Relaxed structures from a DFT study of SiF3N(CH3)2 adsorbed on Si/Ti-terminated C54-TiSi2(131) (axes a < b < c)

They can include metastable forms and reference structures, such as a clean host or a free molecule. Learned potentials proposed many of the starting structures, and made any amorphous part.

A slab (C2F3H6NSi49Ti24), relaxed in rev-vdW-DF2 with the first 36 atoms held:
85
Lattice="11.2998 0 0 -0.3276 9.7828 0 0 0 25" pbc="T T F"
Ti 2.534 0.134 6.02
Si -0.004 1.211 6
Si 8.731 2.317 6.04
Ti 6.192 3.394 6.02
Si 3.653 4.472 6
Si 1.088 5.578 6.04
Ti 9.849 6.655 6.02
Si 7.311 7.733 6
Si 4.746 8.839 6.04
Si 6.667 0.95 6.575
Si 4.103 2.057 6.615
Ti 1.564 3.134 6.596
Si 10.325 4.211 6.575
Si 7.76 5.317 6.615
Ti 5.221 6.395 6.596
Si 2.682 7.472 6.575
Si 0.117 8.578 6.615
Ti 8.879 9.656 6.596
Si 4.083 0.167 8.302
Si 1.518 1.274 8.342
Ti 10.279 2.351 8.322
Si 7.74 3.428 8.302
Si 5.175 4.535 8.342
Ti 2.636 5.612 8.322
Si 0.098 6.689 8.302
Si 8.832 7.796 8.342
Ti 6.294 8.873 8.322
Si 8.189 1.013 8.918
Ti 5.651 2.09 8.898
Si 3.112 3.168 8.878
Si 0.547 4.274 8.918
Ti 9.308 5.351 8.898
Si 6.769 6.428 8.878
Si 4.204 7.535 8.918
Ti 1.666 8.612 8.898
Si 10.427 9.69 8.878
Si 0.519 2.39 10.625
Si 4.171 5.651 10.626
Si 7.831 8.911 10.626
Si 5.597 0.257 10.681
Ti 3.05 1.332 10.67
Si 9.261 3.522 10.683
Ti 6.702 4.59 10.687
Si 1.619 6.782 10.687
Ti 10.362 7.853 10.685
Ti 9.728 1.042 11.189
Si 7.23 2.145 11.173
Ti 2.091 4.301 11.216
Si 10.888 5.411 11.182
Ti 5.752 7.558 11.193
Si 3.235 8.675 11.205
Si 4.605 3.262 11.285
Si 8.269 6.523 11.283
Si 0.642 9.781 11.287
Ti 7.129 0.284 12.885
Si 4.674 1.276 12.894
Ti 10.791 3.545 12.89
Si 8.345 4.548 12.913
Ti 3.148 6.795 12.9
Si 0.709 7.821 12.91
Si 1.984 2.461 12.959
Si 5.627 5.735 12.969
Si 9.279 8.996 12.969
Si 11.223 1.047 13.423
Ti 6.215 3.261 13.433
Si 8.751 2.105 13.522
Si 3.636 4.304 13.506
Si 1.096 5.37 13.513
Ti 9.875 6.533 13.452
Si 7.274 7.573 13.492
Si 4.785 8.603 13.475
Ti 2.545 0.017 13.572
N 2.502 0.1 15.949
H 4.188 1.392 15.952
H 1.855 2.128 15.983
H 4.272 9.445 16.11
H 0.54 0.942 16.175
F 2.679 7.18 16.227
F 0.193 7.979 16.259
C 3.89 0.442 16.419
C 1.577 1.174 16.453
Si 1.689 8.342 16.628
H 3.909 0.557 17.516
H 1.662 1.271 17.549
F 1.738 8.451 18.213

A slab (C2F3H6NSi49Ti24), relaxed in rev-vdW-DF2 with the first 36 atoms held:
85
Lattice="11.2998 0 0 -0.3276 9.7828 0 0 0 25" pbc="T T F"
Ti 2.534 0.134 6.02
Si -0.004 1.211 6
Si 8.731 2.317 6.04
Ti 6.192 3.394 6.02
Si 3.653 4.472 6
Si 1.088 5.578 6.04
Ti 9.849 6.655 6.02
Si 7.311 7.733 6
Si 4.746 8.839 6.04
Si 6.667 0.95 6.575
Si 4.103 2.057 6.615
Ti 1.564 3.134 6.596
Si 10.325 4.211 6.575
Si 7.76 5.317 6.615
Ti 5.221 6.395 6.596
Si 2.682 7.472 6.575
Si 0.117 8.578 6.615
Ti 8.879 9.656 6.596
Si 4.083 0.167 8.302
Si 1.518 1.274 8.342
Ti 10.279 2.351 8.322
Si 7.74 3.428 8.302
Si 5.175 4.535 8.342
Ti 2.636 5.612 8.322
Si 0.098 6.689 8.302
Si 8.832 7.796 8.342
Ti 6.294 8.873 8.322
Si 8.189 1.013 8.918
Ti 5.651 2.09 8.898
Si 3.112 3.168 8.878
Si 0.547 4.274 8.918
Ti 9.308 5.351 8.898
Si 6.769 6.428 8.878
Si 4.204 7.535 8.918
Ti 1.666 8.612 8.898
Si 10.427 9.69 8.878
Si 0.515 2.389 10.626
Si 4.176 5.651 10.624
Si 7.828 8.912 10.625
Si 5.604 0.26 10.687
Ti 3.047 1.332 10.685
Si 9.254 3.518 10.682
Ti 6.707 4.593 10.67
Si 1.618 6.782 10.682
Ti 10.359 7.851 10.687
Ti 9.737 1.036 11.193
Si 7.219 2.153 11.205
Ti 2.085 4.303 11.188
Si 10.887 5.406 11.173
Ti 5.748 7.563 11.215
Si 3.245 8.671 11.182
Si 0.954 0.001 11.284
Si 4.627 3.259 11.286
Si 8.262 6.523 11.285
Ti 7.133 0.273 12.899
Si 4.693 1.299 12.91
Ti 10.785 3.545 12.886
Si 8.331 4.537 12.895
Ti 3.148 6.806 12.889
Si 0.702 7.809 12.913
Si 1.963 2.474 12.969
Si 5.641 5.722 12.959
Si 9.283 8.995 12.969
Si 3.579 4.308 13.422
Ti 9.872 6.522 13.433
Ti 2.559 0.011 13.451
Si 11.258 1.051 13.492
Si 8.769 2.08 13.475
Si 1.108 5.366 13.521
Si 7.291 7.565 13.506
Si 4.753 8.631 13.512
Ti 6.201 3.278 13.572
N 6.151 3.363 15.949
H 7.855 4.631 15.948
H 5.526 5.398 15.985
H 8.241 2.898 16.122
F 6.627 0.655 16.232
H 4.198 4.226 16.168
F 4.148 1.479 16.256
C 7.541 3.689 16.421
C 5.235 4.446 16.451
Si 5.647 1.827 16.627
H 7.557 3.811 17.517
H 5.316 4.539 17.547
F 5.692 1.937 18.213

A slab (C2F3H6NSi49Ti24), relaxed in rev-vdW-DF2 with the first 36 atoms held:
85
Lattice="11.2998 0 0 -0.3276 9.7828 0 0 0 25" pbc="T T F"
Ti 2.534 0.134 6.02
Si -0.004 1.211 6
Si 8.731 2.317 6.04
Ti 6.192 3.394 6.02
Si 3.653 4.472 6
Si 1.088 5.578 6.04
Ti 9.849 6.655 6.02
Si 7.311 7.733 6
Si 4.746 8.839 6.04
Si 6.667 0.95 6.575
Si 4.103 2.057 6.615
Ti 1.564 3.134 6.596
Si 10.325 4.211 6.575
Si 7.76 5.317 6.615
Ti 5.221 6.395 6.596
Si 2.682 7.472 6.575
Si 0.117 8.578 6.615
Ti 8.879 9.656 6.596
Si 4.083 0.167 8.302
Si 1.518 1.274 8.342
Ti 10.279 2.351 8.322
Si 7.74 3.428 8.302
Si 5.175 4.535 8.342
Ti 2.636 5.612 8.322
Si 0.098 6.689 8.302
Si 8.832 7.796 8.342
Ti 6.294 8.873 8.322
Si 8.189 1.013 8.918
Ti 5.651 2.09 8.898
Si 3.112 3.168 8.878
Si 0.547 4.274 8.918
Ti 9.308 5.351 8.898
Si 6.769 6.428 8.878
Si 4.204 7.535 8.918
Ti 1.666 8.612 8.898
Si 10.427 9.69 8.878
Si 0.515 2.388 10.626
Si 4.176 5.65 10.623
Si 7.83 8.908 10.62
Si 5.601 0.259 10.684
Ti 3.047 1.331 10.683
Si 9.256 3.519 10.683
Ti 6.708 4.591 10.667
Si 1.619 6.781 10.682
Ti 10.36 7.848 10.683
Ti 9.735 1.035 11.196
Si 7.218 2.156 11.203
Ti 2.088 4.301 11.2
Si 10.886 5.404 11.179
Ti 5.746 7.565 11.218
Si 3.245 8.67 11.179
Si 0.951 0.001 11.283
Si 4.623 3.262 11.298
Si 8.265 6.518 11.282
Ti 7.137 0.267 12.883
Si 4.688 1.29 12.905
Ti 10.789 3.543 12.888
Si 8.322 4.544 12.917
Si 5.639 5.711 12.942
Ti 3.153 6.81 12.891
Si 0.699 7.803 12.912
Si 1.974 2.466 12.974
Si 9.29 8.988 12.964
Ti 2.556 0.003 13.436
Ti 9.871 6.518 13.443
Si 11.261 1.052 13.497
Si 8.749 2.102 13.451
Si 3.585 4.317 13.457
Si 1.106 5.37 13.519
Si 7.287 7.564 13.501
Si 4.76 8.64 13.534
Ti 6.209 3.262 13.589
H 4.091 2.795 15.917
H 4.937 5.067 15.933
N 6.152 3.32 15.953
H 5.199 1.405 16.099
H 6.683 5.396 16.058
C 5.013 2.444 16.402
F 8.862 3.65 16.366
C 5.876 4.732 16.395
F 7.857 1.219 16.558
Si 7.613 2.766 16.757
H 4.89 2.498 17.498
H 5.775 4.785 17.492
F 7.414 2.967 18.324

A slab (C2F3H6NSi49Ti24), relaxed in rev-vdW-DF2 with the first 36 atoms held:
85
Lattice="11.2998 0 0 -0.3276 9.7828 0 0 0 25" pbc="T T F"
Ti 2.534 0.134 6.02
Si -0.004 1.211 6
Si 8.731 2.317 6.04
Ti 6.192 3.394 6.02
Si 3.653 4.472 6
Si 1.088 5.578 6.04
Ti 9.849 6.655 6.02
Si 7.311 7.733 6
Si 4.746 8.839 6.04
Si 6.667 0.95 6.575
Si 4.103 2.057 6.615
Ti 1.564 3.134 6.596
Si 10.325 4.211 6.575
Si 7.76 5.317 6.615
Ti 5.221 6.395 6.596
Si 2.682 7.472 6.575
Si 0.117 8.578 6.615
Ti 8.879 9.656 6.596
Si 4.083 0.167 8.302
Si 1.518 1.274 8.342
Ti 10.279 2.351 8.322
Si 7.74 3.428 8.302
Si 5.175 4.535 8.342
Ti 2.636 5.612 8.322
Si 0.098 6.689 8.302
Si 8.832 7.796 8.342
Ti 6.294 8.873 8.322
Si 8.189 1.013 8.918
Ti 5.651 2.09 8.898
Si 3.112 3.168 8.878
Si 0.547 4.274 8.918
Ti 9.308 5.351 8.898
Si 6.769 6.428 8.878
Si 4.204 7.535 8.918
Ti 1.666 8.612 8.898
Si 10.427 9.69 8.878
Si 0.515 2.389 10.626
Si 4.176 5.65 10.623
Si 7.83 8.909 10.62
Si 5.601 0.26 10.684
Ti 3.047 1.331 10.684
Si 9.256 3.519 10.682
Ti 6.708 4.592 10.667
Si 1.619 6.781 10.682
Ti 10.36 7.849 10.683
Ti 9.734 1.035 11.196
Si 7.219 2.157 11.204
Ti 2.088 4.301 11.2
Si 10.886 5.404 11.178
Ti 5.746 7.566 11.217
Si 3.245 8.67 11.179
Si 0.951 0.001 11.283
Si 4.623 3.262 11.298
Si 8.265 6.519 11.281
Ti 7.137 0.267 12.883
Si 4.688 1.291 12.906
Ti 10.788 3.543 12.887
Si 8.322 4.545 12.913
Si 5.639 5.712 12.941
Ti 3.153 6.811 12.891
Si 0.699 7.803 12.912
Si 1.973 2.467 12.975
Si 9.29 8.989 12.964
Ti 2.557 0.003 13.436
Ti 9.87 6.518 13.443
Si 11.26 1.052 13.497
Si 8.75 2.101 13.453
Si 3.585 4.318 13.457
Si 1.105 5.37 13.519
Si 7.287 7.565 13.5
Si 4.76 8.641 13.534
Ti 6.21 3.265 13.59
H 4.108 2.79 15.92
H 4.915 5.076 15.926
N 6.159 3.35 15.954
H 6.655 5.435 16.049
H 5.239 1.42 16.107
C 5.035 2.457 16.406
F 8.866 3.723 16.351
C 5.859 4.759 16.39
F 7.894 1.281 16.581
Si 7.63 2.827 16.761
H 4.91 2.513 17.502
H 5.758 4.816 17.486
F 7.434 3.047 18.325

A slab (C2F3H6NSi49Ti24), relaxed in rev-vdW-DF2 with the first 36 atoms held:
85
Lattice="11.2998 0 0 -0.3276 9.7828 0 0 0 25" pbc="T T F"
Ti 2.534 0.134 6.02
Si -0.004 1.211 6
Si 8.731 2.317 6.04
Ti 6.192 3.394 6.02
Si 3.653 4.472 6
Si 1.088 5.578 6.04
Ti 9.849 6.655 6.02
Si 7.311 7.733 6
Si 4.746 8.839 6.04
Si 6.667 0.95 6.575
Si 4.103 2.057 6.615
Ti 1.564 3.134 6.596
Si 10.325 4.211 6.575
Si 7.76 5.317 6.615
Ti 5.221 6.395 6.596
Si 2.682 7.472 6.575
Si 0.117 8.578 6.615
Ti 8.879 9.656 6.596
Si 4.083 0.167 8.302
Si 1.518 1.274 8.342
Ti 10.279 2.351 8.322
Si 7.74 3.428 8.302
Si 5.175 4.535 8.342
Ti 2.636 5.612 8.322
Si 0.098 6.689 8.302
Si 8.832 7.796 8.342
Ti 6.294 8.873 8.322
Si 8.189 1.013 8.918
Ti 5.651 2.09 8.898
Si 3.112 3.168 8.878
Si 0.547 4.274 8.918
Ti 9.308 5.351 8.898
Si 6.769 6.428 8.878
Si 4.204 7.535 8.918
Ti 1.666 8.612 8.898
Si 10.427 9.69 8.878
Si 0.515 2.388 10.626
Si 4.176 5.651 10.623
Si 7.83 8.908 10.62
Si 5.601 0.26 10.684
Ti 3.047 1.331 10.683
Si 9.256 3.519 10.682
Ti 6.708 4.592 10.667
Si 1.619 6.781 10.682
Ti 10.36 7.848 10.683
Ti 9.734 1.035 11.198
Si 7.218 2.157 11.204
Ti 2.088 4.301 11.2
Si 10.886 5.404 11.179
Ti 5.746 7.566 11.217
Si 3.245 8.67 11.179
Si 0.951 0.001 11.284
Si 4.623 3.262 11.297
Si 8.265 6.519 11.281
Ti 7.137 0.267 12.882
Si 4.689 1.291 12.906
Ti 10.788 3.543 12.888
Si 8.322 4.545 12.91
Si 5.64 5.712 12.941
Ti 3.153 6.81 12.891
Si 0.699 7.803 12.912
Si 1.972 2.466 12.975
Si 9.29 8.988 12.964
Ti 2.557 0.003 13.436
Ti 9.87 6.518 13.444
Si 11.261 1.052 13.497
Si 8.748 2.101 13.454
Si 3.586 4.316 13.457
Si 1.105 5.37 13.519
Si 7.287 7.565 13.5
Si 4.76 8.641 13.534
Ti 6.211 3.267 13.59
H 4.144 2.733 15.923
H 4.865 5.045 15.926
N 6.174 3.366 15.954
H 6.591 5.468 16.048
H 5.323 1.404 16.108
F 8.87 3.828 16.329
C 5.083 2.433 16.408
C 5.821 4.764 16.389
F 7.979 1.363 16.599
Si 7.664 2.902 16.759
H 4.958 2.484 17.503
H 5.718 4.817 17.486
F 7.471 3.137 18.322
